Relaxed structures: Ia-3 Mg3P2(100) on Fd-3m Ge(100)

1 cell of Mg3P2(100) on 9 of Ge(100), with [010] along [011]; the film is strained by +0.3% and +0.3% in the plane and −0.2% along its normal. The learned potential PET-MAD placed the film on the substrate, for up to three pairs of terminations. DFT then relaxed up to 6 Å on each side of the interface, with the rest of the substrate held and the rest of the film rigid, and the same atoms of each slab alone.

The strained slab of Ia-3 Mg3P2(100) alone (96 Mg and 64 P atoms), relaxed in r2SCAN+rVV10:
160
Lattice="12.0024 0 0 0 12.0024 0 0 0 40.32" pbc="T T F"
Mg 8.087 6.968 7.072
Mg 11.044 10.174 7.081
P 9.554 8.579 8.03
P 6.892 5.308 8.132
P 0.211 11.857 8.134
P 3.553 2.581 8.463
Mg 2.117 0.809 9.383
Mg 4.989 4.353 9.382
Mg 10.897 1.163 9.718
Mg 8.21 4 9.717
Mg 10.843 7.204 9.747
Mg 8.27 9.961 9.746
Mg 4.854 1.378 10.199
Mg 2.255 3.782 10.203
Mg 7.468 6.803 10.152
Mg 11.648 10.367 10.162
P 0.486 2.337 11.211
P 6.624 2.821 11.21
P 3.644 5.588 11.178
P 9.55 5.578 11.158
P 0.481 8.302 11.185
P 6.631 8.862 11.185
P 3.467 11.573 11.175
P 9.563 11.585 11.159
Mg 5.149 7.177 12.447
Mg 1.966 9.984 12.447
Mg 7.928 1.114 12.472
Mg 11.186 4.046 12.471
Mg 2.317 1.179 12.731
Mg 4.796 3.978 12.732
Mg 2.017 6.797 12.669
Mg 5.094 10.366 12.669
Mg 10.826 7.249 12.803
Mg 8.288 9.913 12.803
Mg 11.13 0.859 12.884
Mg 7.987 4.297 12.884
P 9.559 2.576 13.911
P 3.556 8.582 13.907
P 0.275 5.582 14.191
P 6.277 5.582 14.188
P 0.838 11.578 14.187
P 6.837 11.58 14.191
P 3.556 2.578 14.469
P 9.557 8.582 14.474
Mg 5.108 0.828 15.543
Mg 2.004 4.33 15.545
Mg 7.997 6.833 15.547
Mg 11.117 10.327 15.544
Mg 8.306 1.206 15.624
Mg 10.807 3.949 15.623
Mg 4.805 7.218 15.623
Mg 2.309 9.944 15.625
Mg 1.919 1.132 15.939
Mg 5.191 4.023 15.936
Mg 11.194 7.141 15.94
Mg 7.922 10.026 15.942
P 6.555 2.297 17.173
P 0.557 2.862 17.174
P 3.557 5.578 17.176
P 9.56 5.583 17.177
P 6.553 8.298 17.175
P 0.557 8.863 17.176
P 3.557 11.579 17.174
P 9.558 11.582 17.176
Mg 11.194 1.137 18.409
Mg 7.923 4.023 18.406
Mg 1.923 7.133 18.411
Mg 5.192 10.026 18.413
Mg 4.804 1.217 18.725
Mg 2.308 3.938 18.727
Mg 8.302 7.214 18.726
Mg 10.809 9.951 18.726
Mg 7.997 0.835 18.804
Mg 11.118 4.328 18.806
Mg 5.109 6.826 18.809
Mg 2.004 10.327 18.806
P 9.557 2.581 19.877
P 3.558 8.577 19.881
P 0.836 5.579 20.162
P 6.839 5.576 20.158
P 0.276 11.584 20.159
P 6.276 11.584 20.162
P 3.556 2.581 20.445
P 9.557 8.579 20.439
Mg 1.996 0.832 21.518
Mg 5.116 4.325 21.515
Mg 11.109 6.829 21.514
Mg 8.005 10.331 21.516
Mg 10.806 1.216 21.594
Mg 8.31 3.943 21.596
Mg 2.305 7.208 21.595
Mg 4.806 9.95 21.594
Mg 5.193 1.14 21.911
Mg 1.921 4.025 21.913
Mg 7.92 7.133 21.909
Mg 11.192 10.024 21.907
P 0.552 2.296 23.146
P 6.558 2.862 23.147
P 3.556 5.581 23.147
P 9.558 5.578 23.145
P 0.554 8.298 23.143
P 6.558 8.863 23.145
P 3.559 11.584 23.147
P 9.558 11.579 23.147
Mg 7.924 1.132 24.382
Mg 11.193 4.025 24.384
Mg 5.193 7.138 24.38
Mg 1.921 10.024 24.377
Mg 2.301 1.212 24.697
Mg 4.808 3.95 24.697
Mg 10.805 7.218 24.696
Mg 8.309 9.94 24.698
Mg 11.11 0.825 24.779
Mg 8.005 4.326 24.777
Mg 1.996 6.836 24.775
Mg 5.116 10.329 24.777
P 3.556 8.582 25.848
P 9.559 2.576 25.852
P 0.275 5.582 26.132
P 6.277 5.582 26.13
P 0.838 11.578 26.129
P 6.837 11.58 26.132
P 3.556 2.578 26.41
P 9.557 8.582 26.415
Mg 5.124 0.858 27.424
Mg 1.988 4.297 27.424
Mg 4.834 7.251 27.508
Mg 2.281 9.911 27.513
Mg 8.308 1.178 27.584
Mg 10.806 3.979 27.582
Mg 8.019 6.796 27.662
Mg 11.098 10.361 27.66
Mg 1.933 1.106 27.856
Mg 5.181 4.048 27.85
Mg 11.146 7.176 27.864
Mg 7.97 9.984 27.862
P 6.479 2.331 29.096
P 0.631 2.829 29.096
P 3.549 5.595 29.136
P 9.655 5.585 29.125
P 6.482 8.303 29.128
P 0.627 8.857 29.134
P 3.568 11.563 29.141
P 9.459 11.573 29.124
Mg 10.88 1.357 30.095
Mg 8.235 3.798 30.102
Mg 1.423 6.754 30.11
Mg 5.704 10.403 30.112
Mg 4.865 1.173 30.578
Mg 2.259 3.977 30.571
Mg 4.829 7.219 30.568
Mg 2.29 9.931 30.571
Mg 8.148 0.796 30.933
Mg 10.979 4.358 30.924
P 9.564 2.577 31.799
P 0.914 5.252 32.156
P 6.214 11.895 32.158
P 3.553 8.567 32.326
Mg 2.001 6.997 33.185
Mg 5.03 10.213 33.181
